Relaxed structures from a DFT study of Al on Ti's site in a stack of amorphous HfO2 between TiN(001) electrodes

They can include metastable forms and reference structures, such as a clean host or a free molecule. Learned potentials proposed many of the starting structures, and made any amorphous part.

A periodic cell (AlHf53N65O106Ti64), relaxed in r2SCAN:
289
Lattice="10.79 0 0 0 10.79 0 -0.3902 -0.1193 27.2244" pbc="T T T"
Ti 2.402 0.708 0.047
Ti 5.703 5.713 0.028
N 7.777 6.144 0.048
N 1.152 6.934 0.031
Ti 3.247 7.342 0.046
N 9.43 8.641 0
N 0.325 0.307 0.059
N 4.484 1.155 0.053
Ti 6.54 1.672 0.068
N 8.63 1.982 0.068
Ti 10.695 2.302 0.085
Ti 8.163 4.061 0.064
Ti 1.627 4.923 0.055
Ti 9.847 6.55 0.08
Ti 7.322 8.131 0.065
Ti 0.758 9.032 0.103
Ti 4.871 9.875 0.077
Ti 9.078 10.766 0.114
N 2.402 0.73 2.135
Ti 4.477 1.144 2.131
N 6.547 1.572 2.139
N 10.704 2.387 2.127
Ti 2.005 2.795 2.095
N 4.059 3.225 2.09
Ti 6.122 3.627 2.085
N 8.202 4.056 2.131
Ti 10.293 4.47 2.09
N 1.576 4.871 2.094
Ti 3.629 5.302 2.091
N 5.713 5.712 2.095
Ti 7.788 6.133 2.139
N 9.865 6.54 2.142
Ti 1.152 6.938 2.142
N 3.233 7.367 2.112
Ti 5.317 7.793 2.132
N 7.373 8.207 2.123
Ti 9.443 8.606 2.085
Ti 2.822 9.444 2.053
N 4.884 9.865 2.141
Ti 6.946 10.303 2.078
Ti 0.326 0.327 2.16
Ti 8.626 1.982 2.154
N 0.742 9.029 2.157
N 9.041 10.701 2.153
Ti 10.699 2.39 4.232
N 1.983 2.809 4.224
Ti 4.054 3.23 4.229
N 6.129 3.637 4.214
Ti 8.201 4.053 4.229
N 10.29 4.466 4.226
Ti 1.583 4.873 4.17
N 3.637 5.295 4.222
Ti 5.707 5.708 4.227
N 7.797 6.129 4.237
N 1.156 6.952 4.229
Ti 3.223 7.385 4.232
N 5.309 7.789 4.218
Ti 7.389 8.209 4.245
N 9.456 8.619 4.248
Ti 0.745 9.044 4.248
N 2.818 9.45 4.24
Ti 4.879 9.857 4.245
N 6.964 10.278 4.241
N 0.325 0.319 4.27
Ti 2.395 0.721 4.266
N 4.472 1.149 4.251
Ti 6.55 1.559 4.261
N 8.623 1.973 4.252
Ti 9.876 6.545 4.262
Ti 9.048 10.687 4.279
N 4.048 3.221 6.33
Ti 6.121 3.618 6.326
N 8.215 4.044 6.34
Ti 10.323 4.468 6.343
N 5.716 5.707 6.306
Ti 1.144 6.931 6.314
N 3.234 7.375 6.313
Ti 5.334 7.803 6.304
N 7.398 8.198 6.345
Ti 0.318 0.338 6.382
N 2.383 0.759 6.373
Ti 4.46 1.17 6.392
N 6.547 1.555 6.354
Ti 8.611 1.978 6.358
N 10.69 2.393 6.382
Ti 1.965 2.832 6.366
N 1.574 4.885 6.354
Ti 3.631 5.269 6.36
Ti 7.805 6.115 6.352
N 9.879 6.533 6.353
Ti 9.473 8.608 6.392
N 0.741 9.035 6.357
Ti 2.808 9.468 6.425
N 4.888 9.871 6.354
Ti 6.965 10.268 6.39
N 9.041 10.689 6.394
Ti 3.247 7.356 8.28
Ti 2.33 0.761 8.435
Ti 6.571 1.552 8.408
N 1.95 2.89 8.449
Ti 4.063 3.294 8.39
N 6.124 3.628 8.395
Ti 8.164 3.981 8.396
N 10.349 4.475 8.425
Ti 5.74 5.727 8.355
Ti 9.959 6.509 8.414
N 1.177 6.911 8.41
N 5.313 7.789 8.411
Ti 7.375 8.21 8.399
Ti 0.738 9.02 8.407
Ti 4.926 9.799 8.401
N 8.586 1.96 8.529
Ti 10.663 2.444 8.515
N 3.579 5.326 8.529
N 7.825 6.102 8.481
N 2.83 9.417 8.546
Ti 9.049 10.693 8.47
N 0.321 0.34 8.577
N 4.442 1.18 8.552
N 9.503 8.6 8.569
N 6.96 10.234 8.575
Al 1.488 4.877 8.709
O 8.197 4.04 10.447
O 5.739 5.749 10.41
O 10.389 2.292 10.514
O 1.667 5.143 10.541
O 7.641 8.13 10.48
O 0.761 9.22 10.527
O 2.441 0.578 10.629
O 6.535 1.295 10.581
O 4.078 3.347 10.601
Hf 7.706 5.97 10.625
O 9.844 6.475 10.597
O 4.798 10.047 10.642
Hf 4.445 1.418 10.707
Hf 3.794 5.342 10.722
Hf 2.843 9.252 10.67
O 9.006 10.64 10.698
O 3.414 7.374 11.148
Hf 0.307 0.581 11.205
Hf 8.323 2.211 11.238
Hf 9.725 8.489 11.157
Hf 6.783 9.875 11.251
Hf 0.545 5.576 12.164
O 5.71 8.463 12.532
O 8.337 9 12.637
O 7.232 3.036 12.742
O 7.641 6.116 12.681
O 1.284 1.37 12.797
O 4.166 1.633 12.777
O 9.587 1.559 12.811
O 4.227 5.408 12.811
O 10.504 7.402 12.768
O 2.634 9.272 12.829
O -0.107 9.917 12.797
O 6.973 0.255 12.945
O 10.013 4.328 12.967
O 1.885 4 13.052
Hf 3.975 7.487 13.274
O 1.874 6.596 13.525
Hf 2.787 0.433 13.744
Hf 3.791 3.594 13.694
Hf 7.188 7.774 13.807
Hf 8.961 10.651 13.802
Hf 7.777 4.477 13.872
Hf 0.391 2.855 13.962
Hf 0.83 8.46 14.127
O 5.472 7.171 14.685
O 4.426 10.283 14.724
Hf 6.097 0.722 14.771
O 2.446 2.195 14.836
O 7.374 9.4 15.012
O 5.005 2.348 15.137
O 6.249 4.698 15.091
O 8.044 1.175 15.164
O 2.937 7.891 15.175
O 1.745 10.147 15.173
O 9.93 9.573 15.311
O 8.959 3.863 15.373
O 0.583 4.62 15.438
O 8.172 6.539 15.36
O -0.089 1.538 15.493
O 3.441 4.522 15.482
Hf 2.043 5.978 15.609
O 0.288 7.157 15.785
Hf 9.747 5.509 16.406
Hf 6.207 6.204 16.391
Hf 3.76 9.407 16.451
Hf 9.031 2.286 16.649
Hf 3.54 2.611 16.607
Hf 0.406 10.624 16.649
O 6.201 -0.037 16.733
Hf 8.018 9.618 16.934
O 3.289 0.663 17.073
O 4.792 7.758 17.121
O 9.334 0.414 17.409
O 7.359 2.413 17.67
O 10.195 3.631 17.703
O 7.682 5.262 17.699
O 2.1 6.37 17.68
O 1.978 9.291 17.711
O 5.018 5.195 17.807
O 7.26 7.869 17.842
O 4.938 2.514 18.039
O 2.37 3.598 17.989
O 10.131 9.098 17.985
O 1.022 1.093 18.123
O 10.058 6.408 18.271
Hf 0.799 7.744 18.531
O 4.489 9.877 18.485
Hf 5.954 0.823 18.672
Hf 6.398 3.851 18.686
O 7.567 10.407 18.849
Hf 3.291 5.228 18.951
Hf 2.677 0.106 19.057
Hf 0.684 2.882 19.122
Hf 5.388 8.096 19.055
Hf 8.317 6.516 19.407
Hf 9.522 10.383 19.594
O 9.743 1.599 19.792
O 3.799 7.048 19.933
O 6.829 2.119 20.075
O 6.385 6.63 20.089
O 0.707 10.039 20.105
O 4.437 1.006 20.193
O 4.697 4.219 20.228
O 7.626 4.543 20.234
O 8.65 8.48 20.191
O 1.957 1.636 20.421
O 2.068 4.365 20.406
O 1.152 7.088 20.395
O 10.344 3.824 20.551
O 5.957 9.342 20.61
O 3.057 9.645 20.761
Hf 8.537 2.806 20.868
O 9.368 6.253 21.197
Hf 3.436 2.849 21.489
Hf 0.447 5.359 21.509
Hf 5.75 5.372 21.681
Hf 1.506 -0.017 21.836
Hf 2.788 7.642 21.769
Hf 7.656 9.067 21.845
Hf 4.719 10.443 21.811
O 9.063 10.622 21.787
O 3.295 0.962 22.555
O 6.656 7.241 22.644
O 4.976 3.506 22.697
O 4.168 6.173 22.661
O 8.418 2.371 22.777
O 1.718 6.239 22.831
O 4.272 8.671 22.78
O 1.71 9.117 22.921
O 0.539 1.212 23.049
O 2.218 3.548 22.95
O 7.092 4.782 23.011
O 6.44 10.381 22.957
O 10.078 4.806 23.117
Hf 8.549 6.202 23.067
O 8.995 8.209 23.106
Hf 9.435 0.993 23.593
Hf 2.956 5.236 24.305
Hf 5.174 7.558 24.302
Hf 5.938 3.596 24.604
Hf 1.725 2.388 24.672
O 5.125 5.558 24.985
O 3.087 7.258 24.987
Hf 2.326 9.278 24.97
O 8.566 10.521 24.957
O 6.116 1.617 25.07
O 10.351 2.303 25.059
O 3.614 3.309 25.095
Hf 9.843 4.318 25.107
O 9.255 6.391 25.055
O 6.943 8.281 25.12
Hf 9.211 8.476 25.121
O 4.546 9.543 25.128
Hf 6.397 10.449 25.071
O 2.131 0.506 25.163
O 7.862 3.892 25.241
O 1.195 4.564 25.152
O 0.341 8.934 25.216
N 1.609 2.638 27.065
N 5.73 3.56 27.06
N 2.434 9.297 27.134
Ti 3.685 3.089 27.204
N 9.906 4.336 27.208
N 3.244 5.183 27.176
N 4.921 7.657 27.2
N 6.568 10.21 27.184

A periodic cell (AlHf53N65O106Ti64), relaxed in r2SCAN:
289
Lattice="10.79 0 0 0 10.79 0 -0.3902 -0.1193 27.2244" pbc="T T T"
Ti 2.402 0.688 0.043
Ti 1.626 4.899 0.048
Ti 5.705 5.693 0.029
N 7.78 6.122 0.048
N 1.151 6.913 0.025
Ti 3.249 7.318 0.043
N 9.43 8.617 0.001
N 0.327 0.283 0.051
N 4.485 1.131 0.051
Ti 6.539 1.647 0.064
N 8.629 1.96 0.06
Ti 10.693 2.279 0.073
Ti 8.169 4.035 0.063
Ti 9.843 6.525 0.078
Ti 7.322 8.109 0.065
Ti 0.759 9.007 0.101
Ti 4.875 9.85 0.077
Ti 9.077 10.747 0.114
Ti 0.327 0.302 2.149
N 2.403 0.705 2.128
Ti 4.476 1.118 2.127
N 6.546 1.545 2.139
Ti 8.626 1.959 2.146
N 10.704 2.362 2.119
Ti 2.005 2.77 2.077
N 4.061 3.2 2.086
Ti 6.124 3.599 2.084
N 8.203 4.03 2.133
Ti 10.293 4.445 2.075
N 1.579 4.846 2.077
Ti 3.633 5.277 2.076
N 5.715 5.685 2.096
Ti 7.789 6.103 2.14
N 9.867 6.512 2.144
Ti 1.154 6.912 2.13
N 3.234 7.339 2.109
Ti 5.317 7.765 2.133
N 7.374 8.179 2.126
Ti 9.447 8.575 2.087
Ti 2.821 9.417 2.052
N 4.883 9.838 2.14
Ti 6.947 10.277 2.075
N 9.041 10.673 2.148
N 0.743 9.002 2.154
Ti 1.587 4.84 4.142
N 0.323 0.282 4.247
N 4.472 1.122 4.248
N 8.617 1.942 4.238
Ti 10.7 2.361 4.236
N 1.984 2.779 4.213
Ti 4.054 3.211 4.222
N 6.132 3.609 4.215
Ti 8.201 4.026 4.231
N 10.291 4.435 4.226
N 3.641 5.267 4.219
Ti 5.711 5.681 4.228
N 7.804 6.096 4.246
N 1.157 6.926 4.231
Ti 3.222 7.346 4.231
N 5.31 7.758 4.221
N 9.457 8.583 4.247
Ti 0.746 9.014 4.241
N 2.819 9.418 4.235
Ti 4.881 9.822 4.247
N 6.961 10.244 4.242
Ti 2.397 0.693 4.262
Ti 6.549 1.531 4.264
Ti 9.883 6.507 4.273
Ti 7.392 8.172 4.253
Ti 9.04 10.648 4.266
Ti 0.317 0.292 6.343
N 2.378 0.732 6.35
N 6.528 1.523 6.35
Ti 8.584 1.94 6.335
N 10.682 2.349 6.312
N 4.042 3.196 6.332
Ti 6.111 3.595 6.331
N 8.221 4.006 6.345
N 1.579 4.849 6.251
N 5.72 5.678 6.311
Ti 1.161 6.864 6.339
N 3.235 7.339 6.319
Ti 5.34 7.769 6.31
N 7.403 8.158 6.348
N 0.742 8.999 6.34
Ti 4.447 1.135 6.389
Ti 1.976 2.833 6.375
Ti 10.364 4.445 6.376
Ti 3.607 5.238 6.394
Ti 7.827 6.073 6.369
N 9.902 6.49 6.38
Ti 9.472 8.563 6.387
Ti 2.816 9.44 6.415
N 4.885 9.836 6.354
Ti 6.953 10.229 6.392
N 9.03 10.643 6.374
Ti 10.535 2.227 8.312
Ti 3.206 7.305 8.285
Ti 2.336 0.713 8.397
Ti 6.569 1.527 8.4
N 1.945 2.768 8.447
Ti 4.06 3.323 8.394
N 6.116 3.597 8.411
Ti 8.164 3.933 8.403
Ti 5.773 5.713 8.359
Ti 10.074 6.468 8.442
N 1.17 7.028 8.405
N 5.324 7.76 8.42
Ti 7.399 8.172 8.403
Ti 0.72 9.028 8.391
Ti 4.931 9.753 8.402
N 4.425 1.156 8.537
N 8.562 1.903 8.53
N 10.305 4.375 8.454
N 3.693 5.338 8.522
N 7.86 6.06 8.506
N 2.83 9.386 8.543
Ti 9.017 10.642 8.46
N 0.302 0.293 8.56
N 9.511 8.557 8.578
N 6.947 10.195 8.618
Al 0.973 3.917 9.584
O 0.055 2.52 10.425
O 5.773 5.722 10.443
O 8.206 3.978 10.515
O 7.656 8.115 10.495
O 0.75 9.241 10.533
O 2.416 0.569 10.625
O 6.46 1.297 10.576
O 4.011 3.354 10.597
Hf 7.744 5.943 10.625
O 4.77 10.04 10.644
Hf 4.372 1.416 10.673
O 1.633 5.082 10.697
Hf 3.813 5.369 10.662
O 9.888 6.47 10.653
Hf 2.818 9.243 10.664
O 9.04 10.692 10.675
Hf 0.293 0.657 11.159
O 3.383 7.367 11.157
Hf 9.729 8.512 11.161
Hf 6.76 9.864 11.21
Hf 8.089 2.211 11.404
Hf 0.511 5.647 12.289
O 5.715 8.496 12.524
O 8.332 9.057 12.619
O 9.586 1.618 12.716
O 7.64 6.142 12.694
O 1.273 1.401 12.793
O 4.167 1.653 12.771
O 7.077 3.092 12.844
O 4.224 5.438 12.819
O 10.458 7.462 12.832
O 2.632 9.283 12.838
O -0.094 9.972 12.794
O 7.032 0.352 12.871
O 9.999 4.367 13.032
O 1.883 4.035 13.121
Hf 3.976 7.499 13.279
O 1.864 6.642 13.563
Hf 2.785 0.458 13.726
Hf 3.799 3.633 13.698
Hf 7.202 7.816 13.796
Hf 8.986 10.689 13.787
Hf 7.737 4.553 13.945
Hf 0.409 2.88 13.975
Hf 0.833 8.515 14.149
Hf 6.106 0.779 14.729
O 5.491 7.227 14.69
O 4.438 10.331 14.715
O 2.45 2.202 14.845
O 7.394 9.471 14.978
O 8.051 1.246 15.118
O 5.012 2.388 15.137
O 6.221 4.751 15.146
O 2.956 7.922 15.189
O 1.763 10.184 15.19
O 8.173 6.565 15.348
O 9.948 9.595 15.291
O 8.94 3.915 15.406
O -0.101 1.554 15.473
O 3.436 4.55 15.493
O 0.585 4.662 15.465
Hf 2.051 6.021 15.647
O 0.297 7.197 15.815
Hf 9.756 5.546 16.43
Hf 6.206 6.281 16.425
Hf 3.769 9.452 16.444
Hf 9.03 2.315 16.648
Hf 3.54 2.641 16.605
O 6.212 0.016 16.706
Hf 0.402 10.641 16.657
Hf 8 9.653 16.928
O 3.305 0.695 17.089
O 4.785 7.794 17.127
O 9.321 0.436 17.385
O 7.359 2.448 17.664
O 10.197 3.65 17.708
O 7.689 5.303 17.708
O 2.103 6.404 17.708
O 1.985 9.318 17.713
O 5.022 5.248 17.826
O 7.249 7.898 17.821
O 4.939 2.557 18.038
O 2.367 3.622 17.989
O 10.128 9.127 17.981
O 1.02 1.112 18.117
O 10.067 6.439 18.292
O 4.506 9.907 18.48
Hf 0.801 7.787 18.559
Hf 5.95 0.858 18.661
Hf 6.401 3.887 18.684
O 7.559 10.43 18.839
Hf 3.289 5.244 18.965
Hf 2.685 0.126 19.056
Hf 0.686 2.897 19.126
Hf 5.374 8.113 19.07
Hf 8.323 6.532 19.423
Hf 9.51 10.395 19.603
O 9.738 1.609 19.791
O 3.798 7.063 19.945
O 6.83 2.142 20.065
O 6.386 6.648 20.088
O 0.701 10.028 20.095
O 4.441 1.025 20.195
O 4.698 4.235 20.23
O 7.626 4.561 20.24
O 8.641 8.492 20.184
O 1.952 1.639 20.418
O 2.065 4.369 20.41
O 1.155 7.099 20.413
O 10.341 3.834 20.55
O 5.96 9.352 20.612
O 3.061 9.654 20.753
Hf 8.536 2.82 20.87
O 9.372 6.264 21.203
Hf 3.44 2.85 21.492
Hf 0.448 5.364 21.516
Hf 5.754 5.377 21.686
Hf 1.506 -0.022 21.832
Hf 2.787 7.64 21.784
Hf 4.72 10.447 21.815
O 9.062 10.616 21.78
Hf 7.654 9.063 21.854
O 3.291 0.96 22.553
O 6.656 7.235 22.642
O 4.979 3.503 22.695
O 4.169 6.17 22.666
O 8.413 2.36 22.771
O 1.72 6.232 22.84
O 4.278 8.672 22.778
O 2.22 3.541 22.949
O 1.712 9.114 22.917
O 0.534 1.201 23.041
O 7.096 4.774 23.007
O 6.443 10.377 22.957
O 10.073 4.797 23.112
Hf 8.548 6.195 23.074
O 8.995 8.204 23.107
Hf 9.432 0.987 23.596
Hf 2.959 5.221 24.314
Hf 5.171 7.546 24.307
Hf 5.938 3.58 24.609
Hf 1.729 2.373 24.672
O 5.129 5.543 24.984
O 3.09 7.246 24.985
Hf 2.327 9.264 24.976
O 8.568 10.505 24.952
O 6.116 1.599 25.065
O 10.349 2.287 25.052
O 3.617 3.289 25.09
Hf 9.843 4.303 25.106
O 1.194 4.545 25.144
O 9.254 6.377 25.056
O 6.945 8.263 25.118
Hf 9.213 8.463 25.125
O 4.549 9.526 25.129
Hf 6.401 10.432 25.076
O 2.131 0.489 25.155
O 7.862 3.874 25.236
O 0.344 8.912 25.212
N 1.61 2.616 27.052
N 5.731 3.539 27.056
N 2.436 9.276 27.133
Ti 3.686 3.068 27.202
N 9.905 4.313 27.203
N 3.246 5.162 27.16
N 4.923 7.634 27.198
N 6.569 10.186 27.185
